Relaxed point defects in FeAl2O4 (I41/amd)

Each is one defect in a periodic cell, named by the atoms that it adds and removes. Nearby atoms may have rearranged, and its site needn't be the most stable one. Unless it was free, the lattice is the bulk crystal's, which may come from another functional.

One Al vacancy (Al31Fe16O64), relaxed in r2SCAN:
111
Lattice="-5.7013 5.7012 8.0629 -5.7012 5.7013 -8.0629 -5.8533 -5.8533 8.0627" pbc="T T T"
Al -5.76 2.832 -4.036
Al -5.717 5.717 -4.029
O -7.005 4.28 -3.926
O -4.467 4.263 -3.924
Fe -8.555 7.129 -3.015
O -5.732 2.997 -2.122
O -5.729 5.539 -2.121
Al -7.171 4.249 -2.017
Al -4.286 4.286 -2.017
O -8.615 2.964 -1.911
O -8.623 5.499 -1.909
Fe -5.706 1.282 -1.042
O -9.887 4.237 -0.112
O -7.351 4.23 -0.113
Al -8.671 -0.089 -0.009
Al -8.628 2.792 0.001
Al -2.855 2.855 -0.003
Al -8.597 5.676 0
Al -8.56 8.56 -0.009
O -7.379 1.349 0.105
O -9.924 1.353 0.103
O -4.152 1.423 0.12
O -1.605 1.434 0.146
O -9.849 7.125 0.097
O -7.305 7.116 0.108
Fe -5.731 4.262 1.009
Fe -11.409 9.982 1.014
Fe -11.495 4.195 1.07
O -8.651 0.082 1.902
O -2.855 0.181 1.937
O -8.652 2.622 1.905
O -2.909 2.692 1.904
O -8.578 5.843 1.904
O -8.587 8.383 1.903
Al -10.097 1.337 2.009
Al -7.213 1.359 2.016
Al -4.328 1.382 2.023
Al -1.436 1.436 2.016
Al -10.028 7.1 2
Al -7.136 7.136 2.015
O -11.517 0.027 2.126
O -5.774 0.097 2.125
O -11.571 2.538 2.093
O -5.775 2.636 2.13
O -11.474 5.855 2.097
O -11.459 8.367 2.12
Fe -8.693 -1.546 3.021
Fe -2.93 -1.477 2.959
Fe -8.66 4.236 3.136
O -12.821 1.285 3.885
O -10.273 1.297 3.911
O -7.047 1.369 3.926
O -4.502 1.366 3.928
O -10.35 4.18 3.886
O -12.739 7.12 3.884
O -10.197 7.095 3.911
Al -5.827 -2.958 4.03
Al -5.797 -0.074 4.03
Al -11.527 2.778 4.041
Al -5.755 2.808 4.04
Al -5.713 5.714 4.039
O -7.074 -1.511 4.143
O -4.538 -1.518 4.142
O -12.832 4.208 4.09
O -6.991 4.262 4.135
O -4.473 4.256 4.117
Al -11.478 5.611 4.055
Fe -14.304 7.004 5.044
Fe -8.72 1.438 5.073
Fe -8.636 7.025 5.065
O -5.803 -2.781 5.939
O -5.811 -0.247 5.94
O -11.748 2.799 5.854
O -5.679 3.005 5.931
O -5.694 5.523 5.928
O -11.75 5.581 5.865
Al -7.255 -1.532 6.047
Al -4.362 -1.492 6.046
Al -12.929 4.181 6.024
Al -4.287 4.286 6.047
Al -7.198 4.24 6.069
O -8.696 -2.822 6.151
O -8.694 -0.279 6.15
O -8.378 2.842 6.228
O -14.434 2.898 6.165
O -14.449 5.416 6.164
O -8.38 5.622 6.239
Fe -5.87 -4.412 7.046
Fe -11.49 1.396 7.027
Fe -5.819 1.412 7.048
O -7.42 -1.561 7.956
O -9.958 -1.544 7.954
Al -8.65 2.809 8.037
O -15.654 4.164 7.977
O -13.136 4.159 7.958
O -7.295 4.213 8.003
Al -8.665 -0.113 8.065
Al -8.601 5.642 8.052
O -9.93 1.324 8.181
O -7.388 1.3 8.206
O -9.778 4.241 8.207
Fe -11.467 4.184 8.958
O -8.667 0.053 9.972
O -8.652 2.565 9.994
Al -10.098 1.319 10.092
Al -7.212 1.359 10.077
O -11.539 0.036 10.189
O -11.549 2.576 10.189
Fe -8.72 -1.56 11.078
O -12.821 1.304 11.984
O -10.277 1.296 11.996
